Relaxed structures: Fm-3m NaBr(100) on P-3m1 CaMg2N2(0001)

3 cells of NaBr(100) on 5 of CaMg2N2(0001), with [001] along [1-100]; the film is strained by +3.6% and −0.3% in the plane and −0.4% along its normal. The learned potential PET-MAD placed the film on the substrate, for up to three pairs of terminations. DFT then relaxed up to 6 Å on each side of the interface, with the rest of the substrate held and the rest of the film rigid, and the same atoms of each slab alone.

The interface (21 Br, 15 Ca, 30 Mg, 30 N and 21 Na atoms), relaxed in r2SCAN+rVV10:
117
Lattice="0 6.1023 0 -8.8079 -3.0511 0 0 0 50.4" pbc="T T F"
Mg -7.046 -2.032 6.69
Mg -5.285 1.019 6.69
Mg -1.761 1.019 6.69
Mg -3.523 4.07 6.69
Mg 0 4.07 6.69
N -5.284 -1.016 7.281
N -7.046 2.035 7.281
N -3.522 2.035 7.281
N 0.001 2.035 7.281
N -1.761 5.086 7.281
Ca -8.801 -3.047 8.883
Ca -7.04 0.004 8.883
Ca -3.517 0.004 8.883
Ca -5.278 3.055 8.883
Ca -1.755 3.055 8.883
N -7.045 -2.034 10.509
N -8.807 1.017 10.509
N -5.284 1.017 10.509
N -1.761 1.017 10.509
N -3.522 4.068 10.509
Mg -5.284 -1.017 11.054
Mg -7.046 2.034 11.054
Mg -3.522 2.034 11.054
Mg 0.001 2.034 11.054
Mg -1.761 5.085 11.054
Mg -7.046 -2.034 12.743
Mg -5.285 1.017 12.743
Mg -1.762 1.017 12.743
Mg -3.523 4.068 12.743
Mg 0 4.068 12.743
N -5.285 -1.017 13.301
N -7.046 2.034 13.301
N -3.523 2.034 13.301
N 0 2.034 13.301
N -1.762 5.085 13.301
Ca -7.046 0 14.918
Ca -3.523 0 14.918
Ca 0 0 14.918
Ca -5.285 3.051 14.918
Ca -1.762 3.051 14.918
N -7.046 -2.034 16.535
N -5.285 1.017 16.535
N -1.762 1.017 16.535
N -3.523 4.068 16.535
N 0 4.068 16.535
Mg -5.285 -1.017 17.093
Mg -7.046 2.034 17.093
Mg -3.523 2.034 17.093
Mg 0 2.034 17.093
Mg -1.762 5.085 17.093
Mg -7.04 -2.04 18.785
Mg -5.272 1.023 18.791
Mg -1.774 1.023 18.791
Mg -3.523 4.084 18.792
Mg -0.006 4.062 18.785
N -7.041 2.031 19.332
N -0.005 2.031 19.331
N -5.278 -1.012 19.358
N -3.523 2.048 19.377
N -1.768 5.09 19.356
Ca -7.035 -0.005 20.905
Ca -0.01 6.097 20.902
Ca -3.523 0.031 21.038
Ca -5.274 3.066 20.978
Ca -1.772 3.065 20.975
N -7.054 -2.031 22.43
N -8.8 1.02 22.426
N -5.302 1.036 22.588
N -1.744 1.035 22.579
N -3.522 4.106 22.78
Mg -8.771 -0.994 23.028
Mg -7.085 2.057 23.032
Mg -5.367 -1.005 23.196
Mg -1.678 5.099 23.188
Mg -3.521 2.028 23.282
Na -3.502 4.501 25.897
Br -6.429 -1.476 26.11
Br -3.497 1.538 26.141
Br -0.567 4.626 26.108
Na -6.375 1.495 26.209
Na -0.616 1.494 26.22
Br -3.498 4.646 29.015
Na -0.585 4.654 29.049
Na -6.41 -1.448 29.05
Br -6.445 1.602 29.079
Na -3.499 1.601 29.068
Br -0.551 1.602 29.082
Br -6.434 -1.45 31.989
Na -6.434 1.601 31.989
Br -3.498 1.601 31.989
Na -0.562 1.601 31.989
Na -3.498 4.653 31.989
Br -0.562 4.653 31.989
Na -6.434 -1.45 34.922
Br -6.434 1.601 34.922
Na -3.498 1.601 34.922
Br -0.562 1.601 34.922
Br -3.498 4.653 34.922
Na -0.562 4.653 34.922
Br -6.434 -1.45 37.855
Na -6.434 1.601 37.855
Br -3.498 1.601 37.855
Na -0.562 1.601 37.855
Na -3.498 4.653 37.855
Br -0.562 4.653 37.855
Na -6.422 -1.443 40.81
Br -6.431 1.599 40.775
Na -3.486 1.608 40.81
Br -0.559 1.599 40.775
Br -3.495 4.65 40.775
Na -0.55 4.659 40.81
Na -6.429 1.601 43.658
Na -0.557 1.601 43.658
Na -3.493 4.653 43.658
Br -6.43 -1.453 43.783
Br -3.494 1.598 43.783
Br -0.558 4.649 43.783

The strained slab of Fm-3m NaBr(100) alone (21 Br and 21 Na atoms), relaxed in r2SCAN+rVV10:
42
Lattice="0 6.1023 0 -8.8079 -3.0511 0 0 0 32" pbc="T T F"
Br -6.434 -1.425 7.139
Br -3.498 1.627 7.139
Br -0.562 4.678 7.139
Na -6.434 1.628 7.262
Na -0.562 1.628 7.262
Na -3.498 4.679 7.262
Na -6.436 -1.424 10.114
Br -6.436 1.627 10.149
Na -3.5 1.627 10.114
Br -0.564 1.627 10.149
Br -3.5 4.679 10.149
Na -0.564 4.679 10.114
Br -6.438 -1.423 13.067
Na -6.438 1.628 13.067
Br -3.502 1.628 13.067
Na -0.566 1.628 13.067
Na -3.502 4.679 13.067
Br -0.566 4.679 13.067
Na -6.438 -1.423 16
Br -6.438 1.628 16
Na -3.502 1.628 16
Br -0.566 1.628 16
Br -3.502 4.679 16
Na -0.566 4.679 16
Br -6.438 -1.423 18.934
Na -6.438 1.628 18.934
Br -3.502 1.628 18.934
Na -0.566 1.628 18.934
Na -3.502 4.679 18.934
Br -0.566 4.679 18.934
Na -6.426 -1.417 21.889
Br -6.435 1.626 21.853
Na -3.49 1.634 21.889
Br -0.563 1.626 21.853
Br -3.499 4.677 21.853
Na -0.554 4.685 21.889
Na -6.433 1.628 24.737
Na -0.561 1.628 24.737
Na -3.497 4.679 24.737
Br -6.434 -1.427 24.861
Br -3.498 1.624 24.861
Br -0.562 4.676 24.861
